Relaxed structures: Pnma SrIn2O4(001) on P42/mnm SnO2(100)

1 cell of SrIn2O4(001) on 2 of SnO2(100), with [010] along [001]; the film is strained by −2.1% and −3.3% in the plane and +2.3% along its normal. The learned potential PET-MAD placed the film on the substrate, for up to three pairs of terminations. DFT then relaxed up to 6 Å on each side of the interface, with the rest of the substrate held and the rest of the film rigid, and the same atoms of each slab alone.

The interface (16 In, 64 O, 16 Sn and 8 Sr atoms), relaxed in r2SCAN+rVV10:
104
Lattice="3.2048 0 0 0 9.5039 0 0 0 56" pbc="T T F"
O 3.204 1.725 6.854
O 3.204 6.477 6.854
Sn 1.601 2.321 7.888
Sn 1.601 7.073 7.888
O 0 3.425 8.747
O 0 8.177 8.747
O 1.601 0.973 9.405
O 1.601 5.725 9.405
Sn 3.203 0.005 10.29
Sn 3.203 4.757 10.29
O 1.601 3.822 11.198
O 1.601 8.574 11.198
O 0 1.451 11.749
O 0 6.203 11.749
Sn 1.602 2.376 12.662
Sn 1.602 7.128 12.662
O 0 3.3 13.585
O 0 8.052 13.585
O 1.602 0.923 14.114
O 1.602 5.676 14.114
Sn 0 0 15.038
Sn 0 4.752 15.038
O 1.602 3.828 15.961
O 1.602 8.58 15.961
O 0 1.452 16.49
O 0 6.204 16.49
Sn 1.602 2.376 17.414
Sn 1.602 7.128 17.414
O 0 3.3 18.337
O 0 8.052 18.337
O 1.602 0.923 18.866
O 1.602 5.676 18.866
Sn 0 0 19.79
Sn 0 4.752 19.79
O 1.598 3.868 20.657
O 1.61 8.563 20.79
O 0.004 1.52 21.116
O 0.006 6.188 21.329
Sn 1.581 2.419 22.049
Sn 1.625 7.064 22.282
O 3.155 3.344 22.916
O 1.82 0.864 23.33
O 0.076 7.993 23.31
O 1.479 5.636 23.799
Sn 0.341 0.154 24.436
Sn 2.994 4.506 24.62
O 1.302 3.278 25.24
O 2.065 0.186 25.733
O 2.735 5.163 26.519
Sr 2.554 2.652 27.287
O 0.858 7.754 27.282
In 1.071 5.775 27.818
In 2.462 8.925 27.855
O 0.882 0.963 28.172
O 0.995 3.804 28.823
O 2.595 6.148 29.321
O 2.52 8.975 30.003
In 2.58 4.225 30.317
In 0.924 0.913 30.363
Sr 0.947 7.288 30.906
O 2.54 2.209 31.043
O 0.968 4.777 31.642
O 0.947 0.039 32.391
O 2.549 6.956 32.967
Sr 0.947 2.545 33.134
In 0.946 5.667 33.662
In 2.549 8.973 33.709
O 2.549 4.22 34.083
O 2.549 1.408 34.728
O 0.947 8.555 35.186
O 0.946 5.742 35.831
In 0.947 0.989 36.206
In 2.549 4.295 36.252
Sr 2.55 7.417 36.781
O 0.946 3.006 36.947
O 2.549 0.419 37.523
O 2.548 5.171 38.282
O 0.947 7.758 38.857
Sr 2.549 2.665 39.022
In 0.946 5.742 39.599
In 2.549 9.046 39.553
O 0.947 0.991 39.972
O 0.946 3.802 40.619
O 2.548 6.159 41.077
O 2.549 8.973 41.721
In 0.947 0.916 42.141
In 2.549 4.22 42.096
Sr 0.946 7.297 42.672
O 2.549 2.204 42.839
O 0.946 4.79 43.413
O 0.948 0.035 44.141
O 2.548 6.941 44.736
Sr 0.948 2.516 44.921
In 0.946 5.694 45.451
In 2.55 8.995 45.464
O 2.549 4.259 45.824
O 2.55 1.392 46.505
O 0.948 8.384 46.832
O 0.947 5.613 47.816
In 2.55 4.045 47.929
In 0.949 0.917 48.12
Sr 2.549 7.409 48.372
O 0.948 2.967 48.622
O 2.552 0.079 49.132

The strained slab of Pnma SrIn2O4(001) alone (16 In, 32 O and 8 Sr atoms), relaxed in r2SCAN+rVV10:
56
Lattice="3.2048 0 0 0 9.5039 0 0 0 35.84" pbc="T T F"
O 2.563 4.858 6.688
O 0.96 7.735 7.201
Sr 2.563 2.685 7.44
In 0.96 5.689 7.714
In 2.562 8.819 7.891
O 0.96 0.883 8.008
O 0.96 3.656 8.984
O 2.562 6.166 9.316
O 2.562 9.023 9.993
In 0.96 0.952 10.38
In 2.562 4.257 10.358
Sr 0.96 7.284 10.907
O 2.562 2.206 11.079
O 0.96 4.802 11.676
O 0.96 0.055 12.408
O 2.562 6.973 12.983
Sr 0.96 2.561 13.15
In 0.959 5.683 13.678
In 2.562 8.989 13.725
O 2.562 4.236 14.1
O 2.562 1.425 14.744
O 0.96 8.572 15.202
O 0.959 5.759 15.847
In 0.959 1.006 16.223
In 2.562 4.312 16.268
Sr 2.563 7.434 16.797
O 0.959 3.022 16.963
O 2.562 0.436 17.539
O 2.561 5.188 18.298
O 0.96 7.774 18.873
Sr 2.562 2.682 19.039
In 0.959 5.758 19.615
In 2.562 9.063 19.57
O 0.959 1.008 19.989
O 0.959 3.818 20.635
O 2.561 6.175 21.094
O 2.562 8.99 21.738
In 2.562 4.237 22.112
In 0.96 0.933 22.157
Sr 0.959 7.314 22.688
O 2.562 2.221 22.855
O 0.959 4.807 23.429
O 0.961 0.052 24.157
O 2.561 6.958 24.752
Sr 0.961 2.533 24.938
In 0.959 5.711 25.468
In 2.563 9.011 25.48
O 2.562 4.275 25.84
O 2.563 1.409 26.522
O 0.96 8.4 26.848
O 0.96 5.629 27.832
In 2.563 4.061 27.945
In 0.962 0.934 28.136
Sr 2.562 7.425 28.389
O 0.96 2.984 28.638
O 2.565 0.096 29.149
